Relaxed point defects in Bi12SnO20 (I23)

Each is one defect in a periodic cell, named by the atoms that it adds and removes. Nearby atoms may have rearranged, and its site needn't be the most stable one. Unless it was free, the lattice is the bulk crystal's, which may come from another functional.

Nb in place of one Bi atom (Bi23NbO40Sn2, charge +2), loosely relaxed in r2SCAN:
66
Lattice="0 0 -10.2597 0 10.2597 0 10.2597 0 0" pbc="T T T"
O 6.421 2.635 -10.214
Bi 1.784 3.419 -10.244
O 3.755 7.662 -10.156
Bi 8.452 7.187 -10.096
Sn 0.131 0.214 -9.876
O 1.231 8.987 -9.162
O 7.687 5.313 -8.966
O 2.556 4.966 -8.863
O 1.452 1.55 -8.634
Bi 3.325 0.004 -8.492
Bi 4.963 6.902 -8.478
Bi 5.19 3.313 -8.433
Bi 6.954 10.002 -8.409
O 9.25 0.887 -8.323
O 8.209 8.188 -8.14
O 10.073 3.753 -7.769
O 5.146 8.873 -7.789
O 4.919 1.378 -7.713
O 0.123 6.51 -7.636
Nb 0.111 2.08 -7.092
O 7.005 3.271 -7.082
Bi 8.231 5.156 -6.963
O 3.215 7.03 -7.032
Bi 1.874 5.329 -6.921
Bi 10.099 8.445 -6.902
O 2.667 10.078 -6.523
O 7.33 10.212 -6.378
O 4.009 3.966 -6.282
O 6.306 6.235 -6.289
O 1.55 2.402 -5.878
O 9.152 2.065 -5.534
Bi 7.048 1.833 -5.35
Bi 3.349 8.387 -5.268
O 8.91 7.734 -5.154
Bi 3.416 1.752 -5.105
Sn 5.162 5.078 -5.141
O 1.353 7.734 -5.011
Bi 6.941 8.458 -4.838
O 6.346 4.016 -3.981
O 4.045 6.231 -3.989
O 2.546 0.131 -3.818
O 7.735 10.176 -3.695
Bi 1.883 5 -3.351
O 3.122 3.156 -3.347
Bi 8.451 5.368 -3.297
Bi 0.208 8.446 -3.309
Bi 10.113 1.733 -3.039
O 7.186 7.165 -2.994
O 0.115 3.781 -2.704
O 5.174 1.352 -2.589
O 5.021 8.907 -2.564
O 10.183 6.524 -2.521
O 8.268 2.047 -1.978
O 2.021 8.275 -2.012
Bi 4.896 3.317 -1.918
Bi 3.34 10.126 -1.885
Bi 6.976 0.237 -1.753
Bi 5.306 6.963 -1.81
O 2.557 5.149 -1.373
O 7.72 5.072 -1.352
O 0.899 1.249 -1.145
O 8.97 9.466 -0.601
O 3.678 2.577 -0.165
Bi 1.775 7.048 -0.198
Bi 8.325 3.464 -0.131
O 6.446 7.764 -0.049

Nb in place of one Bi atom (Bi23NbO40Sn2), loosely relaxed in r2SCAN:
66
Lattice="0 0 -10.2597 0 10.2597 0 10.2597 0 0" pbc="T T T"
Sn 10.044 0.189 -10.191
Bi 1.816 3.411 -10.181
O 3.721 7.712 -10.208
O 6.506 2.551 -10.12
Bi 8.444 7.09 -10.113
O 1.091 9.11 -9.284
O 7.64 5.215 -8.96
O 2.549 5.045 -8.922
Bi 4.942 6.968 -8.558
Bi 3.156 0.192 -8.476
Bi 5.238 3.336 -8.416
O 8.24 8.317 -8.256
Bi 6.87 10.142 -8.346
O 1.836 2.046 -8.18
O 5.125 8.951 -7.905
O 4.922 1.376 -7.79
O 9.868 3.603 -7.784
O 0.081 6.429 -7.807
O 9.682 0.598 -7.332
O 3.152 7.131 -7.133
O 6.924 3.273 -6.954
Bi 8.295 5.067 -6.993
Bi 1.854 5.424 -6.981
Bi 10.144 8.464 -7.035
Nb 0.302 2.112 -6.877
O 2.585 10.163 -6.489
O 7.163 0.052 -6.318
O 3.963 4.01 -6.293
O 6.285 6.257 -6.33
O 1.458 2.413 -5.279
Bi 3.296 8.432 -5.264
Bi 7.108 1.918 -5.162
O 9.151 2.485 -5.238
Sn 5.15 5.116 -5.181
O 8.896 7.793 -5.236
Bi 3.451 1.79 -5.007
O 1.376 7.669 -5.023
Bi 6.919 8.426 -4.913
O 6.283 4.056 -3.963
O 4.05 6.281 -4.022
O 2.661 0.105 -3.807
O 7.733 10.109 -3.726
O 3.245 3.186 -3.26
Bi 1.871 4.988 -3.326
Bi 8.439 5.278 -3.325
Bi 0.093 8.444 -3.296
Bi 10.21 1.745 -3.181
O 7.147 7.046 -3.117
O 5.258 1.364 -2.57
O 0.2 3.734 -2.58
O 10.181 6.463 -2.612
O 5.099 8.92 -2.561
O 8.28 2.032 -2.089
O 2.005 8.268 -2.056
Bi 4.972 3.312 -1.872
Bi 5.288 6.955 -1.893
Bi 6.983 0.168 -1.801
Bi 3.231 10.104 -1.804
O 7.737 5.01 -1.375
O 1.164 1.022 -1.301
O 2.519 5.176 -1.349
O 9.172 9.008 -1.178
Bi 8.413 3.342 -0.19
Bi 1.724 7.122 -0.2
O 3.721 2.593 -0.132
O 6.448 7.692 -0.103

Nb in place of one Bi atom (Bi23NbO40Sn2, charge +1, atomic moments summing to 0.8 μB), loosely relaxed in r2SCAN:
66
Lattice="0 0 -10.2597 0 10.2597 0 10.2597 0 0" pbc="T T T"
O 6.508 2.562 -10.174
Bi 1.832 3.414 -10.157
O 3.714 7.704 -10.186
Sn 10.151 0.189 -10.076
Bi 8.417 7.09 -10.121
O 1.141 9.114 -9.229
O 7.675 5.218 -8.972
O 2.556 5.092 -8.897
Bi 3.218 0.155 -8.461
Bi 4.912 6.937 -8.521
Bi 5.271 3.311 -8.429
Bi 6.874 10.061 -8.379
O 1.859 2.013 -8.211
O 8.212 8.237 -8.225
O 9.606 0.743 -7.947
O 5.127 8.918 -7.852
O 4.997 1.348 -7.768
O 10.023 3.708 -7.708
O 0.107 6.511 -7.723
O 3.174 7.126 -7.067
Nb 0.276 2.097 -6.972
O 7.01 3.245 -7.011
Bi 8.262 5.108 -6.981
Bi 10.073 8.479 -6.981
Bi 1.865 5.414 -6.946
O 2.594 10.153 -6.487
O 7.32 10.229 -6.37
O 3.976 3.993 -6.305
O 6.295 6.224 -6.317
O 1.44 2.397 -5.381
Bi 7.095 1.83 -5.255
O 9.176 2.177 -5.349
Sn 5.144 5.089 -5.163
O 8.881 7.728 -5.193
Bi 3.302 8.441 -5.245
Bi 3.416 1.797 -5.014
O 1.347 7.725 -5.002
Bi 6.909 8.41 -4.886
O 6.304 4.028 -3.976
O 4.043 6.269 -4.023
O 2.595 0.141 -3.775
O 7.706 10.111 -3.729
O 3.194 3.203 -3.271
Bi 1.868 5.01 -3.326
Bi 8.429 5.322 -3.337
Bi 0.132 8.445 -3.308
Bi 10.214 1.747 -3.165
O 7.134 7.088 -3.06
O 0.136 3.77 -2.676
O 5.201 1.356 -2.572
O 10.151 6.5 -2.562
O 5.033 8.907 -2.556
O 8.292 2.016 -2.077
O 1.991 8.283 -2.034
Bi 4.958 3.317 -1.895
Bi 5.259 6.949 -1.857
Bi 6.987 0.195 -1.793
Bi 3.293 10.104 -1.815
O 7.724 5.007 -1.386
O 2.511 5.196 -1.346
O 1.101 1.172 -1.158
O 9.053 9.18 -0.966
Bi 8.411 3.365 -0.216
Bi 1.726 7.086 -0.191
O 3.743 2.619 -0.118
O 6.42 7.693 -0.079
